Relaxed structures from a DFT study of S at the Σ5 (310)[001] symmetric tilt grain boundary in fcc Ir

They can include metastable forms and reference structures, such as a clean host or a free molecule. Learned potentials proposed many of the starting structures, and made any amorphous part.

A periodic cell (Ir176S), relaxed in r2SCAN with the first 24 atoms held:
177
Lattice="7.69 6.0794 0 -7.69 6.0794 0 0 0 27.5599" pbc="T T T"
Ir -0.961 2.527 0.591
Ir 2.884 2.526 0.591
Ir -0.961 8.606 0.591
Ir 2.884 8.606 0.591
Ir -6.729 6.672 1.089
Ir -2.884 6.672 1.089
Ir 0.961 6.672 1.089
Ir 4.806 6.672 1.089
Ir -4.806 4.866 1.811
Ir -0.961 4.866 1.811
Ir 2.884 4.866 1.811
Ir -0.961 10.945 1.811
Ir -0.961 1.826 25.749
Ir -4.806 7.905 25.749
Ir -0.961 7.905 25.749
Ir 2.884 7.905 25.749
Ir -2.884 3.633 26.471
Ir 0.961 3.632 26.471
Ir -2.884 9.712 26.471
Ir 0.961 9.712 26.471
Ir -4.806 5.566 26.968
Ir -0.961 5.566 26.968
Ir 2.884 5.566 26.968
Ir 6.729 5.566 26.968
Ir -2.883 3.012 2.305
Ir 0.962 3.011 2.306
Ir -2.883 9.09 2.307
Ir 0.962 9.092 2.306
Ir -0.961 1.215 2.905
Ir -4.806 7.293 2.905
Ir -0.962 7.294 2.905
Ir 2.884 7.294 2.903
Ir -6.731 5.438 3.531
Ir -2.885 5.438 3.532
Ir 0.96 5.439 3.529
Ir 4.805 5.439 3.528
Ir -0.963 3.623 4.172
Ir 2.882 3.621 4.171
Ir -0.963 9.704 4.172
Ir 2.882 9.701 4.174
Ir 0.961 1.807 4.739
Ir -2.884 7.887 4.74
Ir 0.959 7.891 4.738
Ir 4.808 7.891 4.738
Ir -4.807 6.051 5.343
Ir -0.961 6.053 5.342
Ir 2.883 6.059 5.33
Ir 6.727 6.054 5.342
Ir -2.883 4.233 5.96
Ir 0.961 4.234 5.956
Ir 4.803 4.235 5.956
Ir 0.957 10.312 5.959
Ir -0.959 2.393 6.582
Ir 2.882 2.388 6.581
Ir -0.967 8.472 6.582
Ir 2.882 8.471 6.579
Ir 0.963 6.674 7.144
Ir 4.801 6.674 7.144
Ir -6.731 6.671 7.156
Ir -2.885 6.671 7.156
Ir 2.882 4.84 7.745
Ir -4.809 4.823 7.783
Ir -0.963 4.831 7.778
Ir -0.962 10.909 7.777
Ir -2.891 3.003 8.389
Ir 0.958 3.016 8.384
Ir -2.887 9.095 8.383
Ir 0.962 9.082 8.39
Ir -0.977 1.175 8.985
Ir -4.809 7.246 8.958
Ir 2.88 7.248 8.997
Ir -0.952 7.255 8.984
Ir -6.739 5.427 9.562
Ir -2.878 5.426 9.562
Ir 0.969 5.44 9.555
Ir 4.794 5.44 9.554
Ir -0.966 3.612 10.203
Ir 2.882 3.719 10.21
Ir -0.961 9.692 10.203
Ir 2.881 9.666 10.198
Ir 0.903 1.766 10.843
Ir -2.834 7.846 10.842
Ir 0.96 7.839 10.843
Ir 4.801 7.839 10.844
Ir -4.81 5.95 11.437
Ir -0.95 6.058 11.405
Ir 6.709 6.058 11.407
Ir 2.878 6.065 11.477
Ir -2.889 4.174 11.929
S -4.809 8.256 11.852
Ir 0.956 10.254 11.93
Ir 0.852 4.273 11.974
Ir 4.907 4.272 11.975
Ir -0.963 2.412 12.707
Ir -0.966 8.492 12.707
Ir 2.881 8.483 12.681
Ir -6.856 6.421 13.217
Ir -2.762 6.421 13.217
Ir 0.956 6.574 13.201
Ir 4.804 6.575 13.201
Ir -4.809 7.92 13.99
Ir -2.885 3.576 14.372
Ir 0.91 3.634 14.397
Ir -2.838 9.713 14.398
Ir 0.96 9.655 14.373
Ir -4.809 5.452 14.913
Ir -0.963 5.528 14.945
Ir 2.881 5.54 14.877
Ir 6.724 5.529 14.943
Ir 0.917 1.262 15.602
Ir -2.847 7.341 15.602
Ir 0.963 7.323 15.606
Ir 4.798 7.323 15.606
Ir -0.979 3.084 16.133
Ir -0.95 9.163 16.134
Ir 2.881 9.155 16.118
Ir 2.88 3.169 16.177
Ir -2.888 4.882 16.728
Ir 0.959 4.902 16.744
Ir 4.803 4.902 16.743
Ir 0.959 10.961 16.727
Ir -4.808 6.737 17.361
Ir -0.952 6.733 17.357
Ir 2.881 6.72 17.355
Ir 6.715 6.734 17.358
Ir -2.886 2.469 17.985
Ir 0.959 2.474 17.998
Ir 0.962 8.548 17.984
Ir -2.883 8.554 17.998
Ir -4.809 4.276 18.554
Ir -0.966 4.284 18.563
Ir 2.881 4.279 18.599
Ir -0.961 10.364 18.563
Ir -6.731 6.11 19.156
Ir -2.887 6.111 19.157
Ir 0.973 6.106 19.183
Ir 4.79 6.106 19.182
Ir -0.963 1.842 19.781
Ir -4.807 7.922 19.783
Ir -0.961 7.921 19.78
Ir 2.883 7.925 19.78
Ir -2.883 3.681 20.402
Ir 0.959 3.683 20.412
Ir -2.885 9.762 20.411
Ir 0.958 9.761 20.401
Ir -4.807 5.472 20.97
Ir -0.964 5.477 20.973
Ir 2.883 5.487 20.999
Ir 6.729 5.477 20.974
Ir 0.959 1.234 21.599
Ir -2.884 7.313 21.599
Ir 0.958 7.319 21.604
Ir 4.807 7.319 21.604
Ir 2.884 3.047 22.218
Ir -0.961 3.051 22.219
Ir -0.961 9.131 22.219
Ir 2.885 9.128 22.216
Ir -2.884 4.877 22.817
Ir 0.962 4.879 22.823
Ir 4.805 4.88 22.822
Ir 0.961 10.956 22.817
Ir -4.808 6.686 23.381
Ir -0.962 6.688 23.383
Ir 2.882 6.691 23.392
Ir 6.727 6.688 23.384
Ir -2.884 2.421 24.034
Ir 0.961 2.418 24.029
Ir -2.884 8.498 24.028
Ir 0.961 8.501 24.034
Ir -4.806 4.269 24.653
Ir -0.961 4.269 24.656
Ir 2.885 4.268 24.656
Ir -0.959 10.348 24.656
Ir -6.727 6.063 25.251
Ir -2.883 6.064 25.251
Ir 0.962 6.063 25.255
Ir 4.808 6.063 25.255

A periodic cell (Ir175S), relaxed in r2SCAN with the first 24 atoms held:
176
Lattice="7.69 6.0794 0 -7.69 6.0794 0 0 0 27.5599" pbc="T T T"
Ir -0.961 2.527 0.591
Ir 2.884 2.526 0.591
Ir -0.961 8.606 0.591
Ir 2.884 8.606 0.591
Ir -6.729 6.672 1.089
Ir -2.884 6.672 1.089
Ir 0.961 6.672 1.089
Ir 4.806 6.672 1.089
Ir -4.806 4.866 1.811
Ir -0.961 4.866 1.811
Ir 2.884 4.866 1.811
Ir -0.961 10.945 1.811
Ir -0.961 1.826 25.749
Ir -4.806 7.905 25.749
Ir -0.961 7.905 25.749
Ir 2.884 7.905 25.749
Ir -2.884 3.633 26.471
Ir 0.961 3.632 26.471
Ir -2.884 9.712 26.471
Ir 0.961 9.712 26.471
Ir -4.806 5.566 26.968
Ir -0.961 5.566 26.968
Ir 2.884 5.566 26.968
Ir 6.729 5.566 26.968
Ir -2.883 3.023 2.313
Ir 0.963 3.022 2.315
Ir -2.883 9.102 2.317
Ir 0.963 9.103 2.316
Ir -0.962 1.229 2.914
Ir -4.806 7.308 2.913
Ir -0.961 7.309 2.913
Ir 2.885 7.308 2.915
Ir -6.732 5.459 3.539
Ir -2.886 5.459 3.539
Ir 0.96 5.46 3.537
Ir 4.804 5.459 3.538
Ir -0.963 3.649 4.187
Ir 2.881 3.649 4.186
Ir -0.962 9.729 4.188
Ir 2.881 9.729 4.189
Ir 0.959 1.838 4.754
Ir -2.885 7.918 4.756
Ir 0.96 7.918 4.756
Ir 4.805 7.919 4.756
Ir -4.808 6.09 5.358
Ir -0.961 6.089 5.357
Ir 2.885 6.088 5.357
Ir 6.723 6.088 5.356
Ir -2.885 4.276 5.979
Ir 0.956 4.277 5.974
Ir 4.802 4.274 5.99
Ir 0.96 10.356 5.978
Ir -0.968 2.439 6.603
Ir 2.879 2.44 6.598
Ir -0.963 8.52 6.605
Ir 2.883 8.518 6.605
Ir -6.734 6.724 7.171
Ir -2.886 6.72 7.173
Ir 0.958 6.725 7.173
Ir 4.802 6.724 7.178
Ir -4.805 4.884 7.802
Ir -0.963 4.885 7.804
Ir 2.866 4.891 7.803
Ir -0.957 10.967 7.808
Ir -2.886 3.072 8.425
Ir 0.957 3.07 8.415
Ir 0.959 9.147 8.42
Ir -2.891 9.162 8.409
Ir -0.964 1.241 9.02
Ir -4.812 7.329 9.016
Ir -0.969 7.317 9.026
Ir 2.876 7.322 9.023
Ir -6.727 5.511 9.595
Ir -2.878 5.514 9.62
Ir 0.956 5.515 9.596
Ir 4.798 5.528 9.603
Ir -0.959 3.705 10.248
Ir 2.872 3.701 10.238
Ir -0.962 9.773 10.236
Ir 2.887 9.779 10.247
Ir 0.946 1.861 10.846
Ir -2.871 7.945 10.812
Ir 0.953 7.929 10.863
Ir 4.795 7.93 10.867
Ir -4.813 6.097 11.42
Ir 2.868 6.132 11.47
Ir 6.719 6.133 11.456
Ir -0.99 6.151 11.47
Ir -2.858 4.278 11.985
Ir 0.952 4.288 11.983
Ir 4.804 4.274 11.962
Ir 0.945 10.356 11.981
Ir -0.961 2.465 12.68
Ir 2.885 2.481 12.686
Ir 2.872 8.54 12.689
Ir -0.959 8.609 12.685
Ir -6.772 6.629 13.187
Ir 0.929 6.634 13.186
Ir 4.798 6.608 13.194
S -3.748 6.693 13.482
Ir -2.89 3.505 14.371
Ir 0.96 3.487 14.374
Ir 0.962 9.582 14.383
Ir -2.869 9.663 14.369
Ir -4.891 5.376 14.898
Ir -0.896 5.396 14.895
Ir 2.875 5.459 14.86
Ir 6.741 5.46 14.872
Ir -2.811 7.27 15.491
Ir 0.945 1.167 15.622
Ir 4.799 7.242 15.609
Ir 0.963 7.251 15.607
Ir -0.97 3.007 16.096
Ir 2.893 3.027 16.095
Ir -0.962 9.098 16.101
Ir 2.884 9.075 16.125
Ir -2.876 4.825 16.682
Ir 0.966 4.809 16.695
Ir 4.803 4.819 16.705
Ir 0.94 10.885 16.723
Ir -4.807 6.678 17.323
Ir -0.952 6.663 17.317
Ir 2.882 6.659 17.337
Ir 6.721 6.664 17.339
Ir -2.885 8.467 17.94
Ir -2.884 2.408 17.974
Ir 0.965 2.408 17.97
Ir 0.96 8.482 17.979
Ir -4.801 4.224 18.537
Ir -0.968 4.223 18.535
Ir 2.877 4.218 18.533
Ir -0.972 10.29 18.546
Ir 0.962 6.048 19.149
Ir -6.725 6.054 19.141
Ir -2.884 6.055 19.134
Ir 4.804 6.051 19.15
Ir -0.96 1.792 19.762
Ir -4.804 7.87 19.758
Ir -0.963 7.866 19.761
Ir 2.885 7.869 19.763
Ir -2.884 3.636 20.388
Ir 0.956 3.632 20.386
Ir -2.884 9.705 20.375
Ir 0.961 9.713 20.388
Ir -4.806 5.432 20.959
Ir -0.962 5.431 20.959
Ir 2.881 5.428 20.956
Ir 6.733 5.432 20.955
Ir 0.962 1.197 21.585
Ir -2.885 7.275 21.582
Ir 0.96 7.276 21.584
Ir 4.806 7.275 21.585
Ir -0.962 3.015 22.204
Ir 2.885 3.015 22.202
Ir -0.959 9.095 22.203
Ir 2.887 9.095 22.204
Ir -2.884 4.849 22.807
Ir 0.96 4.848 22.807
Ir 4.805 4.846 22.803
Ir 0.964 10.928 22.807
Ir -4.807 6.665 23.374
Ir -0.963 6.663 23.374
Ir 2.882 6.662 23.373
Ir 6.729 6.662 23.373
Ir -2.884 2.397 24.02
Ir 0.961 2.398 24.021
Ir -2.884 8.478 24.02
Ir 0.961 8.478 24.02
Ir -4.804 4.255 24.648
Ir -0.96 4.254 24.647
Ir 2.884 4.254 24.646
Ir -0.958 10.333 24.646
Ir 4.807 6.049 25.243
Ir -6.727 6.051 25.246
Ir -2.882 6.051 25.245
Ir 0.962 6.05 25.245

A slab (Ir176S), relaxed in r2SCAN with the first 24 atoms held:
177
Lattice="7.69 6.0794 0 -7.69 6.0794 0 0 0 39.18" pbc="T T F"
Ir -0.961 1.838 17.777
Ir -4.806 7.916 17.777
Ir -0.96 7.917 17.777
Ir 2.884 7.917 17.777
Ir -2.883 3.642 18.5
Ir 0.962 3.641 18.5
Ir -2.883 9.721 18.5
Ir 0.962 9.721 18.5
Ir -4.806 5.579 18.999
Ir -0.961 5.579 18.999
Ir 2.884 5.579 18.999
Ir 6.73 5.579 18.999
Ir -0.961 2.539 20.18
Ir 2.884 2.539 20.18
Ir -0.96 8.618 20.18
Ir 2.884 8.618 20.18
Ir -6.728 6.681 20.678
Ir -2.883 6.681 20.678
Ir 0.962 6.681 20.678
Ir 4.807 6.681 20.678
Ir -4.806 4.878 21.401
Ir -0.961 4.878 21.401
Ir 2.884 4.877 21.401
Ir -0.96 10.957 21.401
Ir -2.888 3.672 6.489
Ir 0.957 3.672 6.489
Ir -2.888 9.752 6.489
Ir 0.957 9.752 6.489
Ir -4.81 5.445 7.029
Ir -0.965 5.445 7.029
Ir 2.88 5.446 7.029
Ir 6.725 5.445 7.029
Ir 0.959 1.214 7.558
Ir -2.886 7.293 7.558
Ir 0.959 7.293 7.558
Ir 4.804 7.293 7.558
Ir -0.964 3.026 8.088
Ir 2.88 3.026 8.088
Ir -0.965 9.106 8.088
Ir 2.88 9.106 8.088
Ir -2.885 4.9 8.759
Ir 0.96 4.9 8.759
Ir 4.805 4.9 8.759
Ir 0.96 10.979 8.759
Ir -4.807 6.736 9.355
Ir -0.962 6.736 9.355
Ir 2.883 6.736 9.355
Ir 6.728 6.736 9.355
Ir -2.885 2.44 9.96
Ir 0.961 2.44 9.96
Ir -2.885 8.519 9.96
Ir 0.96 8.519 9.96
Ir -4.807 4.262 10.563
Ir -0.962 4.262 10.563
Ir 2.883 4.262 10.563
Ir -0.962 10.342 10.563
Ir -6.73 6.092 11.166
Ir -2.885 6.092 11.166
Ir 0.96 6.092 11.166
Ir 4.805 6.092 11.166
Ir -0.963 1.833 11.796
Ir -4.808 7.913 11.796
Ir -0.963 7.913 11.796
Ir 2.882 7.913 11.796
Ir -2.885 3.655 12.393
Ir 0.96 3.655 12.393
Ir -2.885 9.735 12.393
Ir 0.96 9.735 12.393
Ir -4.806 5.466 12.983
Ir -0.961 5.466 12.983
Ir 2.884 5.466 12.983
Ir 6.729 5.466 12.983
Ir 0.96 1.23 13.615
Ir -2.885 7.309 13.616
Ir 0.96 7.309 13.616
Ir 4.805 7.309 13.616
Ir -0.962 3.044 14.23
Ir 2.883 3.044 14.23
Ir -0.962 9.124 14.23
Ir 2.883 9.124 14.23
Ir -2.885 4.872 14.826
Ir 0.96 4.872 14.826
Ir 4.805 4.872 14.827
Ir 0.96 10.952 14.826
Ir -4.806 6.686 15.397
Ir -0.961 6.686 15.397
Ir 2.884 6.686 15.398
Ir 6.729 6.686 15.397
Ir -2.884 2.422 16.051
Ir 0.961 2.422 16.051
Ir -2.884 8.502 16.051
Ir 0.961 8.502 16.051
Ir -4.806 4.273 16.672
Ir -0.961 4.273 16.672
Ir 2.885 4.273 16.672
Ir -0.961 10.353 16.672
Ir -6.729 6.066 17.274
Ir -2.883 6.066 17.275
Ir 0.961 6.066 17.275
Ir 4.807 6.066 17.275
Ir -2.883 3.026 21.902
Ir 0.961 3.027 21.902
Ir -2.884 9.106 21.904
Ir 0.962 9.106 21.905
Ir -0.96 1.232 22.508
Ir -4.806 7.313 22.507
Ir -0.961 7.312 22.505
Ir 2.885 7.313 22.507
Ir -6.728 5.461 23.128
Ir -2.885 5.462 23.128
Ir 0.962 5.462 23.128
Ir 4.805 5.461 23.128
Ir -0.962 3.646 23.782
Ir 2.883 3.645 23.781
Ir -0.962 9.725 23.778
Ir 2.884 9.725 23.781
Ir 0.96 1.833 24.352
Ir -2.885 7.911 24.352
Ir 0.96 7.912 24.353
Ir 4.804 7.913 24.352
Ir -4.807 6.083 24.949
Ir -0.961 6.083 24.948
Ir 2.884 6.083 24.95
Ir 6.728 6.085 24.944
Ir -2.886 4.268 25.563
Ir 0.962 4.268 25.563
Ir 4.809 4.267 25.565
Ir 0.956 10.346 25.565
Ir -0.962 2.426 26.194
Ir 2.885 2.426 26.198
Ir -0.961 8.502 26.196
Ir 2.882 8.507 26.199
Ir -6.728 6.699 26.786
Ir -2.886 6.692 26.784
Ir 0.961 6.693 26.784
Ir 4.803 6.699 26.786
Ir -4.815 4.872 27.386
Ir -0.963 4.873 27.381
Ir 2.889 4.871 27.386
Ir -0.962 10.956 27.368
Ir -2.892 3.053 28.013
Ir 0.966 3.051 28.012
Ir -2.88 9.131 28.014
Ir 0.955 9.131 28.013
Ir -0.963 1.228 28.618
Ir -4.803 7.295 28.624
Ir -0.963 7.302 28.613
Ir 2.879 7.295 28.624
Ir -6.745 5.477 29.204
Ir -2.888 5.478 29.22
Ir 0.964 5.478 29.218
Ir 4.82 5.476 29.204
Ir -0.962 3.688 29.816
Ir 2.888 3.7 29.831
Ir -0.963 9.767 29.841
Ir 2.877 9.779 29.83
Ir 0.964 1.856 30.422
Ir -2.885 7.938 30.426
Ir 0.959 7.939 30.427
Ir 4.801 7.935 30.421
Ir -0.963 6.054 31.021
Ir -4.795 6.066 31.118
Ir 2.866 6.066 31.12
Ir 6.726 6.072 31.083
Ir -2.886 4.242 31.613
Ir 0.958 4.241 31.612
Ir 4.794 4.27 31.616
Ir 0.969 10.349 31.617
Ir -0.964 2.404 32.149
Ir 2.887 2.399 32.15
Ir 2.875 8.479 32.15
Ir -0.964 8.542 32.188
Ir -6.734 6.708 32.69
Ir -2.84 6.695 32.727
Ir 0.912 6.696 32.728
Ir 4.805 6.708 32.689
S -0.965 7.148 34.033

A slab (Ir176S), relaxed in r2SCAN with the first 24 atoms held:
177
Lattice="7.69 6.0794 0 -7.69 6.0794 0 0 0 39.18" pbc="T T F"
Ir -0.961 1.838 17.777
Ir -4.806 7.916 17.777
Ir -0.96 7.917 17.777
Ir 2.884 7.917 17.777
Ir -2.883 3.642 18.5
Ir 0.962 3.641 18.5
Ir -2.883 9.721 18.5
Ir 0.962 9.721 18.5
Ir -4.806 5.579 18.999
Ir -0.961 5.579 18.999
Ir 2.884 5.579 18.999
Ir 6.73 5.579 18.999
Ir -0.961 2.539 20.18
Ir 2.884 2.539 20.18
Ir -0.96 8.618 20.18
Ir 2.884 8.618 20.18
Ir -6.728 6.681 20.678
Ir -2.883 6.681 20.678
Ir 0.962 6.681 20.678
Ir 4.807 6.681 20.678
Ir -4.806 4.878 21.401
Ir -0.961 4.878 21.401
Ir 2.884 4.877 21.401
Ir -0.96 10.957 21.401
S 0.959 5.846 5.621
Ir 0.96 3.637 6.487
Ir -2.913 3.654 6.487
Ir -2.861 9.734 6.488
Ir 0.958 9.803 6.478
Ir -0.985 5.444 6.992
Ir 2.903 5.443 6.991
Ir 6.732 5.45 7.031
Ir -4.815 5.45 7.03
Ir 0.959 7.322 7.505
Ir 0.959 1.196 7.556
Ir -2.896 7.296 7.562
Ir 4.815 7.296 7.562
Ir -0.965 3.019 8.086
Ir 2.884 3.02 8.087
Ir -0.956 9.111 8.098
Ir 2.873 9.11 8.098
Ir -2.894 4.899 8.75
Ir 0.96 4.897 8.787
Ir 4.812 4.9 8.752
Ir 0.96 10.965 8.777
Ir -4.809 6.736 9.354
Ir -0.966 6.731 9.358
Ir 2.886 6.732 9.358
Ir 6.73 6.736 9.355
Ir -2.885 2.444 9.961
Ir 0.961 2.441 9.958
Ir -2.883 8.523 9.961
Ir 0.96 8.515 9.959
Ir -4.817 4.258 10.576
Ir -0.965 4.262 10.556
Ir 2.886 4.262 10.557
Ir -0.953 10.338 10.575
Ir -6.73 6.094 11.168
Ir -2.882 6.091 11.16
Ir 0.96 6.092 11.163
Ir 4.802 6.091 11.161
Ir -0.964 1.833 11.795
Ir -4.807 7.912 11.795
Ir -0.96 7.908 11.796
Ir 2.88 7.908 11.797
Ir -2.886 3.654 12.392
Ir 0.96 3.654 12.393
Ir -2.884 9.733 12.391
Ir 0.961 9.738 12.406
Ir -4.801 5.468 12.983
Ir -0.96 5.463 12.982
Ir 2.883 5.464 12.982
Ir 6.723 5.468 12.984
Ir 0.961 1.229 13.617
Ir -2.886 7.309 13.615
Ir 0.961 7.308 13.616
Ir 4.807 7.309 13.615
Ir -0.961 3.043 14.23
Ir 2.883 3.043 14.23
Ir -0.96 9.123 14.231
Ir 2.882 9.123 14.231
Ir -2.883 4.871 14.825
Ir 0.961 4.872 14.826
Ir 4.805 4.871 14.826
Ir 0.961 10.95 14.828
Ir -4.805 6.685 15.398
Ir -0.961 6.686 15.397
Ir 2.884 6.686 15.397
Ir 6.728 6.685 15.397
Ir -2.883 2.422 16.052
Ir 0.961 2.422 16.051
Ir -2.885 8.501 16.052
Ir 0.961 8.502 16.054
Ir -4.805 4.274 16.673
Ir -0.96 4.273 16.671
Ir 2.884 4.273 16.671
Ir -0.961 10.353 16.674
Ir -6.728 6.064 17.273
Ir -2.883 6.067 17.275
Ir 0.961 6.066 17.274
Ir 4.806 6.067 17.275
Ir -2.884 3.026 21.904
Ir 0.961 3.026 21.904
Ir -2.884 9.106 21.903
Ir 0.962 9.106 21.904
Ir -0.961 1.233 22.506
Ir -4.805 7.313 22.506
Ir -0.96 7.313 22.506
Ir 2.884 7.313 22.506
Ir -6.729 5.462 23.127
Ir -2.884 5.462 23.127
Ir 0.961 5.462 23.127
Ir 4.806 5.462 23.127
Ir -0.961 3.646 23.78
Ir 2.884 3.646 23.78
Ir -0.961 9.725 23.78
Ir 2.884 9.725 23.78
Ir 0.96 1.832 24.352
Ir -2.885 7.912 24.352
Ir 0.96 7.912 24.352
Ir 4.805 7.912 24.352
Ir -4.807 6.084 24.948
Ir -0.962 6.084 24.948
Ir 2.883 6.084 24.948
Ir 6.728 6.084 24.948
Ir -2.884 4.269 25.562
Ir 0.96 4.269 25.562
Ir 4.806 4.269 25.562
Ir 0.96 10.349 25.562
Ir -0.961 2.426 26.195
Ir 2.884 2.426 26.195
Ir -0.961 8.506 26.195
Ir 2.884 8.506 26.195
Ir -6.73 6.695 26.785
Ir -2.885 6.695 26.785
Ir 0.96 6.695 26.785
Ir 4.805 6.695 26.785
Ir -4.808 4.873 27.382
Ir -0.963 4.873 27.382
Ir 2.882 4.873 27.382
Ir -0.963 10.952 27.382
Ir -2.885 3.052 28.011
Ir 0.96 3.052 28.011
Ir -2.885 9.132 28.011
Ir 0.96 9.132 28.011
Ir -0.962 1.222 28.615
Ir -4.807 7.302 28.615
Ir -0.962 7.302 28.615
Ir 2.883 7.302 28.615
Ir -6.729 5.479 29.217
Ir -2.884 5.479 29.217
Ir 0.961 5.479 29.217
Ir 4.806 5.479 29.217
Ir -0.962 3.696 29.823
Ir 2.883 3.696 29.823
Ir -0.962 9.776 29.823
Ir 2.883 9.776 29.823
Ir 0.96 1.859 30.418
Ir -2.885 7.939 30.418
Ir 0.96 7.939 30.418
Ir 4.805 7.939 30.418
Ir -4.809 6.066 31.089
Ir -0.964 6.066 31.089
Ir 2.881 6.066 31.089
Ir 6.726 6.066 31.089
Ir -2.886 4.253 31.619
Ir 0.959 4.253 31.619
Ir 4.804 4.253 31.619
Ir 0.959 10.332 31.619
Ir -0.964 2.405 32.148
Ir 2.881 2.405 32.148
Ir -0.965 8.485 32.148
Ir 2.881 8.485 32.148
Ir -6.732 6.711 32.688
Ir -2.887 6.712 32.688
Ir 0.958 6.711 32.688
Ir 4.803 6.711 32.688

A slab (Ir175S), relaxed in r2SCAN with the first 24 atoms held:
176
Lattice="7.69 6.0794 0 -7.69 6.0794 0 0 0 39.18" pbc="T T F"
Ir -0.961 1.838 17.777
Ir -4.806 7.916 17.777
Ir -0.96 7.917 17.777
Ir 2.884 7.917 17.777
Ir -2.883 3.642 18.5
Ir 0.962 3.641 18.5
Ir -2.883 9.721 18.5
Ir 0.962 9.721 18.5
Ir -4.806 5.579 18.999
Ir -0.961 5.579 18.999
Ir 2.884 5.579 18.999
Ir 6.73 5.579 18.999
Ir -0.961 2.539 20.18
Ir 2.884 2.539 20.18
Ir -0.96 8.618 20.18
Ir 2.884 8.618 20.18
Ir -6.728 6.681 20.678
Ir -2.883 6.681 20.678
Ir 0.962 6.681 20.678
Ir 4.807 6.681 20.678
Ir -4.806 4.878 21.401
Ir -0.961 4.878 21.401
Ir 2.884 4.877 21.401
Ir -0.96 10.957 21.401
Ir -2.888 3.672 6.491
Ir 0.957 3.672 6.491
Ir -2.888 9.751 6.491
Ir 0.957 9.751 6.491
Ir -4.81 5.445 7.03
Ir -0.965 5.445 7.03
Ir 2.88 5.445 7.03
Ir 6.725 5.445 7.03
Ir 0.959 1.214 7.559
Ir -2.886 7.293 7.56
Ir 0.959 7.293 7.559
Ir 4.804 7.293 7.56
Ir -0.965 3.026 8.089
Ir 2.88 3.026 8.089
Ir -0.965 9.105 8.089
Ir 2.88 9.106 8.089
Ir -2.885 4.9 8.76
Ir 0.96 4.899 8.76
Ir 4.805 4.9 8.76
Ir 0.96 10.979 8.76
Ir -4.807 6.736 9.356
Ir -0.962 6.736 9.356
Ir 2.883 6.736 9.356
Ir 6.728 6.736 9.356
Ir -2.885 2.44 9.961
Ir 0.96 2.44 9.961
Ir -2.885 8.519 9.961
Ir 0.96 8.519 9.961
Ir -4.807 4.262 10.563
Ir -0.962 4.262 10.563
Ir 2.883 4.262 10.564
Ir -0.962 10.341 10.563
Ir -6.73 6.092 11.167
Ir -2.885 6.092 11.167
Ir 0.96 6.092 11.167
Ir 4.805 6.092 11.167
Ir -0.963 1.833 11.796
Ir -4.808 7.913 11.796
Ir -0.963 7.913 11.796
Ir 2.882 7.913 11.796
Ir -2.885 3.655 12.394
Ir 0.96 3.655 12.394
Ir -2.885 9.735 12.394
Ir 0.96 9.735 12.394
Ir -4.806 5.466 12.984
Ir -0.961 5.466 12.984
Ir 2.884 5.466 12.984
Ir 6.728 5.466 12.984
Ir 0.96 1.23 13.616
Ir -2.885 7.309 13.616
Ir 0.961 7.309 13.616
Ir 4.805 7.309 13.616
Ir -0.962 3.044 14.23
Ir 2.883 3.044 14.231
Ir -0.962 9.124 14.23
Ir 2.883 9.124 14.23
Ir -2.885 4.872 14.827
Ir 0.96 4.872 14.827
Ir 4.805 4.872 14.827
Ir 0.96 10.951 14.827
Ir -4.806 6.686 15.398
Ir -0.961 6.686 15.398
Ir 2.884 6.685 15.398
Ir 6.729 6.686 15.398
Ir -2.884 2.422 16.052
Ir 0.961 2.422 16.051
Ir -2.884 8.502 16.051
Ir 0.961 8.502 16.051
Ir -4.805 4.273 16.672
Ir -0.96 4.273 16.672
Ir 2.885 4.273 16.673
Ir -0.96 10.353 16.672
Ir -6.728 6.066 17.275
Ir -2.883 6.066 17.275
Ir 0.961 6.066 17.275
Ir 4.807 6.066 17.276
Ir -2.884 3.027 21.9
Ir 0.962 3.027 21.905
Ir -2.883 9.107 21.908
Ir 0.962 9.106 21.904
Ir -0.962 1.234 22.505
Ir -4.805 7.313 22.505
Ir -0.961 7.313 22.506
Ir 2.886 7.31 22.508
Ir -6.73 5.463 23.127
Ir -2.884 5.462 23.126
Ir 0.961 5.462 23.127
Ir 4.807 5.458 23.135
Ir -0.962 3.646 23.778
Ir 2.883 3.646 23.783
Ir -0.959 9.725 23.781
Ir 2.883 9.726 23.78
Ir 0.96 1.832 24.352
Ir -2.884 7.912 24.351
Ir 0.96 7.913 24.351
Ir 4.805 7.912 24.352
Ir -4.806 6.086 24.948
Ir -0.963 6.084 24.947
Ir 2.883 6.084 24.945
Ir 6.729 6.084 24.946
Ir -2.885 4.269 25.561
Ir 0.958 4.269 25.56
Ir 4.808 4.263 25.584
Ir 0.96 10.349 25.56
Ir -0.959 2.426 26.193
Ir 2.884 2.424 26.197
Ir -0.962 8.506 26.197
Ir 2.884 8.506 26.192
Ir -6.726 6.697 26.783
Ir -2.885 6.695 26.785
Ir 0.954 6.699 26.782
Ir 4.807 6.697 26.779
Ir -4.807 4.875 27.383
Ir -0.965 4.871 27.382
Ir 2.866 4.881 27.377
Ir -0.952 10.955 27.398
Ir -2.883 3.052 28.006
Ir 0.97 3.05 28.006
Ir -2.89 9.131 28.003
Ir 0.959 9.134 28.01
Ir -0.956 1.215 28.613
Ir -4.801 7.293 28.638
Ir -0.971 7.295 28.615
Ir 2.877 7.303 28.612
Ir -6.714 5.485 29.22
Ir -2.886 5.493 29.246
Ir 0.959 5.477 29.208
Ir 4.784 5.478 29.2
Ir -0.959 3.695 29.817
Ir 2.881 3.673 29.84
Ir -0.97 9.776 29.816
Ir 2.888 9.783 29.82
Ir 0.954 1.866 30.404
Ir 0.964 7.939 30.4
Ir 4.809 7.917 30.402
Ir -2.868 7.926 30.453
Ir 6.723 6.05 31.085
Ir -0.994 6.086 31.076
Ir 2.885 6.054 31.075
Ir -4.734 6.054 31.16
Ir -2.861 4.19 31.562
Ir 4.816 4.235 31.617
Ir 0.936 4.262 31.619
Ir 0.962 10.316 31.607
Ir -0.957 2.385 32.133
Ir -0.929 8.492 32.123
Ir 2.88 8.469 32.134
Ir 2.884 2.473 32.181
Ir -6.769 6.707 32.706
Ir 0.935 6.71 32.663
Ir 4.802 6.696 32.683
S -4.611 6.67 33.441
